Relaxed structures: I4/mcm CuAl2(101) on I4/mmm K2HgO2(101)

5 cells of CuAl2(101) on 4 of K2HgO2(101), with [10-1] along [010]; the film is strained by +0.5% and −3.1% in the plane and +1.6% along its normal. The learned potential PET-MAD placed the film on the substrate, for up to three pairs of terminations. DFT then relaxed up to 6 Å on each side of the interface, with the rest of the substrate held and the rest of the film rigid, and the same atoms of each slab alone.

The interface (70 Al, 35 Cu, 20 Hg, 40 K and 40 O atoms), relaxed in r2SCAN+rVV10:
205
Lattice="7.7119 0 0 -3.856 14.5098 0 0 0 44.8" pbc="T T F"
K 1.92 7.173 6.77
K 5.776 7.173 6.77
K -0.008 14.428 6.77
K 3.848 14.428 6.77
O 0.006 2.264 7.578
O 3.862 2.264 7.578
O -1.922 9.519 7.578
O 1.934 9.519 7.578
Hg 0.002 4.185 7.872
Hg 3.858 4.185 7.872
Hg -1.926 11.44 7.872
Hg 1.93 11.44 7.872
O -0.009 6.142 8.245
O 3.847 6.142 8.245
O -1.937 13.396 8.245
O 1.919 13.396 8.245
K 1.93 1.392 9.194
K 5.786 1.392 9.194
K 0.002 8.646 9.194
K 3.858 8.646 9.194
K 1.927 5.914 10.372
K 5.782 5.914 10.372
K -0.001 13.168 10.372
K 3.855 13.168 10.372
O -0.002 1.162 11.145
O 3.853 1.162 11.145
O -1.931 8.416 11.145
O 1.925 8.416 11.145
Hg 0 3.074 11.632
Hg 3.856 3.074 11.632
Hg -1.928 10.329 11.632
Hg 1.928 10.329 11.632
O 0 4.989 12.159
O 3.856 4.989 12.159
O -1.928 12.244 12.159
O 1.928 12.244 12.159
K 1.928 0.27 12.858
K 5.784 0.27 12.858
K 0 7.525 12.858
K 3.856 7.525 12.858
K 1.928 4.854 14.122
K 5.784 4.854 14.122
K 0 12.108 14.122
K 3.856 12.108 14.122
O 0 0.135 14.821
O 3.856 0.135 14.821
O -1.928 7.389 14.821
O 1.928 7.389 14.821
Hg 0 2.049 15.349
Hg 3.856 2.049 15.349
Hg -1.928 9.304 15.349
Hg 1.928 9.304 15.349
O 0 3.964 15.877
O 3.856 3.964 15.877
O -1.928 11.219 15.877
O 1.928 11.219 15.877
K 0 6.5 16.576
K 3.856 6.5 16.576
K -1.928 13.755 16.576
K 1.928 13.755 16.576
K 1.928 3.829 17.839
K 5.784 3.829 17.839
K 0 11.084 17.839
K 3.856 11.084 17.839
O 1.928 6.365 18.538
O 5.784 6.365 18.538
O 0 13.62 18.538
O 3.856 13.62 18.538
Hg 0.03 1.016 19.005
Hg 3.821 1.004 19.058
Hg -1.845 8.235 19.14
Hg 1.926 8.26 19.051
O 0.04 2.93 19.473
O 3.81 2.897 19.618
O 1.941 10.136 19.639
O -1.784 10.098 19.773
K 0.134 5.451 20.338
K 3.829 5.535 20.342
K -1.914 12.682 20.296
K 1.822 12.698 20.271
K 5.855 2.703 21.299
K 1.881 2.737 21.482
K 3.865 9.762 21.588
K 0.246 9.655 21.791
O 5.941 5.125 22.121
O 3.736 12.351 22.069
O 1.94 5.34 22.389
O -0.244 12.991 22.407
Hg 3.78 14.292 22.491
O -0.074 1.702 22.736
Hg -1.62 6.89 22.956
Hg 3.435 0.106 23.537
K 4.023 4.251 23.536
O 2.283 9.323 23.589
K -2.18 11.586 23.648
O -1.491 8.789 23.668
K 1.754 11.875 23.667
K 0.175 3.745 24.032
Hg 1.786 6.571 24.067
O 3.206 1.958 24.386
Al 2.567 8.965 25.23
Al -1.418 8.647 25.446
Al 3.259 2.313 26.103
Al -1.28 5.961 26.183
Al 2.838 14.273 26.195
Cu 0.758 7.34 26.275
Al -0.681 11.09 26.405
Cu 0.661 1.455 26.503
Cu 4.565 4.441 26.508
Cu 4.495 10.044 26.492
Cu 0.679 13.1 26.457
Al 2.314 5.349 26.807
Al -1.636 13.96 26.839
Al 6.113 2.486 26.896
Al 2.249 11.131 26.985
Al 4.592 0.565 28.036
Al 0.752 3.52 27.963
Al 4.561 6.532 28.006
Al 0.622 9.183 27.974
Al -3.132 12.121 28.028
Cu 2.269 1.51 28.297
Cu 2.246 7.339 28.315
Cu 6.12 4.504 28.362
Cu -1.655 10.146 28.432
Cu 2.247 13.132 28.4
Al -0.019 6.398 28.581
Al -0.084 0.586 28.719
Al 3.786 3.516 28.688
Al 3.747 9.289 28.731
Al -0.085 12.195 28.767
Al 6.094 2.444 29.894
Al 2.219 5.334 29.882
Al -1.584 8.167 29.926
Al 2.206 11.127 29.925
Al -1.634 14.04 29.9
Cu 3.738 1.523 30.233
Cu -0.105 4.428 30.232
Cu 3.73 7.3 30.248
Cu -0.12 10.191 30.27
Cu 3.747 13.101 30.265
Al 1.389 2.416 30.52
Al 1.394 8.197 30.539
Al 5.253 5.316 30.578
Al -2.455 11.111 30.587
Al 1.393 14.024 30.583
Al -0.14 0.589 31.808
Al 3.716 3.491 31.808
Al -0.14 6.393 31.808
Al 3.716 9.295 31.808
Al -0.14 12.197 31.808
Cu 5.231 1.497 32.129
Cu 1.375 4.399 32.129
Cu 5.231 7.301 32.129
Cu 1.375 10.203 32.129
Cu -2.481 13.105 32.129
Al 2.886 0.595 32.453
Al 6.742 3.496 32.453
Al 2.886 6.398 32.453
Al -0.97 9.3 32.453
Al 2.886 12.202 32.453
Al 1.368 2.427 33.703
Al 5.224 5.329 33.703
Al 1.368 8.231 33.703
Al -2.488 11.133 33.703
Al 1.368 14.035 33.703
Cu 6.743 1.505 34.011
Cu 2.887 4.407 34.011
Cu -0.969 7.309 34.011
Cu 2.887 10.211 34.011
Cu -0.969 13.113 34.011
Al 4.401 2.419 34.357
Al 0.545 5.321 34.357
Al 4.401 8.223 34.357
Al 0.545 11.125 34.357
Al -3.311 14.027 34.357
Al 2.855 0.567 35.578
Al 6.711 3.469 35.578
Al 2.855 6.371 35.578
Al -1.001 9.273 35.578
Al 2.855 12.175 35.578
Cu 0.569 1.522 35.899
Cu 4.425 4.424 35.899
Cu 0.569 7.326 35.899
Cu 4.425 10.228 35.899
Cu 0.569 13.13 35.899
Al 5.979 0.597 36.268
Al 2.123 3.499 36.268
Al 5.979 6.401 36.268
Al 2.123 9.303 36.268
Al -1.733 12.205 36.268
Al 4.47 2.534 37.544
Al 0.614 5.436 37.544
Al 4.47 8.338 37.544
Al 0.614 11.24 37.544
Al -3.242 14.142 37.544
Cu 2.186 1.514 37.874
Cu 6.042 4.416 37.874
Cu 2.186 7.318 37.874
Cu -1.67 10.22 37.874
Cu 2.186 13.122 37.874
Al 0.068 2.747 38.046
Al 3.924 5.649 38.046
Al 0.068 8.551 38.046
Al 3.924 11.453 38.046
Al 0.068 14.355 38.046

The strained slab of I4/mcm CuAl2(101) alone (70 Al and 35 Cu atoms), relaxed in r2SCAN+rVV10:
105
Lattice="7.7119 0 0 -3.856 14.5098 0 0 0 25.6" pbc="T T F"
Al 2.871 2.729 6.839
Al -0.986 5.632 6.839
Al 2.87 8.534 6.838
Al -0.985 11.435 6.839
Al 2.871 14.337 6.839
Cu 0.726 1.539 7.091
Cu 4.582 4.441 7.092
Cu 0.727 7.342 7.091
Cu 4.582 10.245 7.091
Cu 0.726 13.147 7.091
Al 6.159 2.538 7.416
Al 2.303 5.44 7.417
Al -1.553 8.342 7.416
Al 2.303 11.244 7.416
Al -1.553 14.146 7.416
Al 4.642 0.639 8.657
Al 0.786 3.541 8.657
Al 4.642 6.443 8.656
Al 0.786 9.345 8.657
Al -3.07 12.247 8.657
Cu 2.308 1.544 9.042
Cu 6.164 4.446 9.042
Cu 2.308 7.348 9.042
Cu -1.548 10.25 9.042
Cu 2.308 13.152 9.042
Al -0.001 0.609 9.344
Al 3.855 3.511 9.344
Al -0.001 6.413 9.343
Al 3.855 9.315 9.343
Al -0.001 12.217 9.344
Al 6.155 2.44 10.564
Al 2.299 5.342 10.564
Al -1.557 8.243 10.564
Al 2.299 11.146 10.564
Al -1.557 14.047 10.565
Cu 3.817 1.528 10.922
Cu -0.039 4.43 10.922
Cu 3.817 7.332 10.922
Cu -0.039 10.234 10.922
Cu 3.817 13.136 10.922
Al 1.467 2.431 11.23
Al 5.323 5.333 11.23
Al 1.467 8.235 11.23
Al -2.389 11.137 11.23
Al 1.467 14.039 11.23
Al -0.064 0.612 12.481
Al 3.792 3.514 12.481
Al -0.064 6.416 12.481
Al 3.792 9.318 12.481
Al -0.064 12.22 12.481
Cu 5.307 1.52 12.802
Cu 1.451 4.422 12.802
Cu 5.307 7.324 12.802
Cu 1.451 10.226 12.802
Cu -2.405 13.128 12.802
Al 2.961 0.618 13.126
Al -0.894 3.52 13.126
Al 2.961 6.422 13.126
Al -0.894 9.323 13.126
Al 2.961 12.225 13.126
Al 1.444 2.45 14.376
Al 5.3 5.352 14.376
Al 1.444 8.254 14.376
Al -2.412 11.156 14.376
Al 1.444 14.058 14.376
Cu 6.819 1.529 14.684
Cu 2.963 4.43 14.684
Cu -0.893 7.332 14.684
Cu 2.963 10.234 14.684
Cu -0.893 13.136 14.684
Al 4.476 2.442 15.03
Al 0.62 5.344 15.03
Al 4.476 8.246 15.03
Al 0.621 11.148 15.03
Al -3.235 14.05 15.03
Al 2.931 0.59 16.251
Al -0.925 3.492 16.251
Al 2.931 6.394 16.251
Al -0.925 9.296 16.251
Al 2.931 12.198 16.251
Cu 0.645 1.545 16.572
Cu 4.501 4.447 16.572
Cu 0.645 7.349 16.572
Cu 4.501 10.251 16.572
Cu 0.645 13.153 16.572
Al 6.054 0.62 16.941
Al 2.199 3.522 16.941
Al -1.657 6.424 16.941
Al 2.199 9.326 16.941
Al -1.657 12.228 16.941
Al 4.545 2.557 18.217
Al 0.689 5.459 18.217
Al 4.545 8.361 18.217
Al 0.689 11.263 18.217
Al -3.167 14.165 18.217
Cu 2.262 1.538 18.547
Cu 6.118 4.439 18.547
Cu 2.262 7.342 18.547
Cu -1.594 10.243 18.547
Cu 2.262 13.145 18.547
Al 0.144 2.77 18.719
Al 4 5.672 18.719
Al 0.144 8.574 18.719
Al 4 11.476 18.719
Al 0.144 14.378 18.719
